Relaxed crystal structures

Al2SiTe (P-4m2), relaxed in r2SCAN+rVV10:
{"group": "P-4m2", "cell": {"a": 4.197, "c": 5.948}, "sites": [["Al", "2g", 0, 0.5, 0.2077], ["Si", "1a", 0, 0, 0], ["Te", "1c", 0.5, 0.5, 0.5]]}
